Computed properties of Cs2MgSnSe4 (I-42m)

This crystal was modelled from Cs2MgSnTe4 (I-42m; itself a constructed crystal) by replacing Te by Se.

We optimised the atoms and lattice with plane-wave PBEsol in VASP, keeping the symmetry. For comparison we relaxed it with the hybrid HSE06 (VASP), the machine-learned potential PET-MAD-S 1.6 and r2SCAN (VASP).

Computing times, on virtual CPUs of a shared Intel Xeon server
Method | k-points | One run
PBEsol (VASP) | 5×5×5 | 1.8 min on 1 CPU
r2SCAN (VASP) | 5×5×5 | 3.6 min on 1 CPU
r2SCAN-L (VASP) | 5×5×5 | 3.8 min on 2 CPUs
B1WC (VASP) | 3×3×3 | 2.4 min on 16 CPUs
HSE06 (VASP) | 3×3×3 | 2.9 min on 16 CPUs
PET-MAD-S 1.6 | n/a | under 1 s on 1 CPU
One run is the wall time to compute the 8-atom cell from scratch, at fixed geometry with those k-points, plus any analysis of its bands, orbitals and charges, which differs between methods. Semilocal runs correct the energies, forces and stresses of B1WC (VASP) and HSE06 (VASP) for a coarse k-mesh, and a single run's time leaves them out.

The HSE06 k-mesh is coarse, which can put its gap about 0.05 eV off.

data_Cs2MgSnSe4
_symmetry_space_group_name_H-M 'I-42m'
_symmetry_Int_Tables_number 121
_cell_length_a 8.548
_cell_length_b 8.548
_cell_length_c 7.008
_cell_angle_alpha 90
_cell_angle_beta 90
_cell_angle_gamma 90
loop_
_atom_site_label
_atom_site_fract_x
_atom_site_fract_y
_atom_site_fract_z
Mg1 0 0 0
Sn1 0 0 0.5
Se1 0.3411 0.3411 0.2412
Cs1 0 0.5 0

Mg has 4 Se at 2.64 Å; Sn has 4 Se at 2.56 Å.

Band gap (eV): PBEsol gives 1.84, HSE06 gives 2.93, r2SCAN gives 2.38
Formation energy (eV/atom): PBEsol gives −0.983, HSE06 gives −1.104, PET-MAD-S 1.6 gives −1.182, r2SCAN gives −1.175
Volume per atom (Å³): PBEsol gives 32.01, HSE06 gives 33.92, PET-MAD-S 1.6 gives 33.44, r2SCAN gives 33.59
Mean static permittivity: PBEsol gives 8.2
Bulk modulus (GPa): PBEsol gives 21, PET-MAD-S 1.6 gives 21, r2SCAN gives 21
Harmonic-mean electron mass (m_e): PBEsol gives 0.290, HSE06 gives 0.325

In PBEsol the gap is direct; the valence edge is mainly Se p; the conduction edge is mainly Se p and Sn s.

At 0 K, PBEsol finds no imaginary vibration at the zone centre.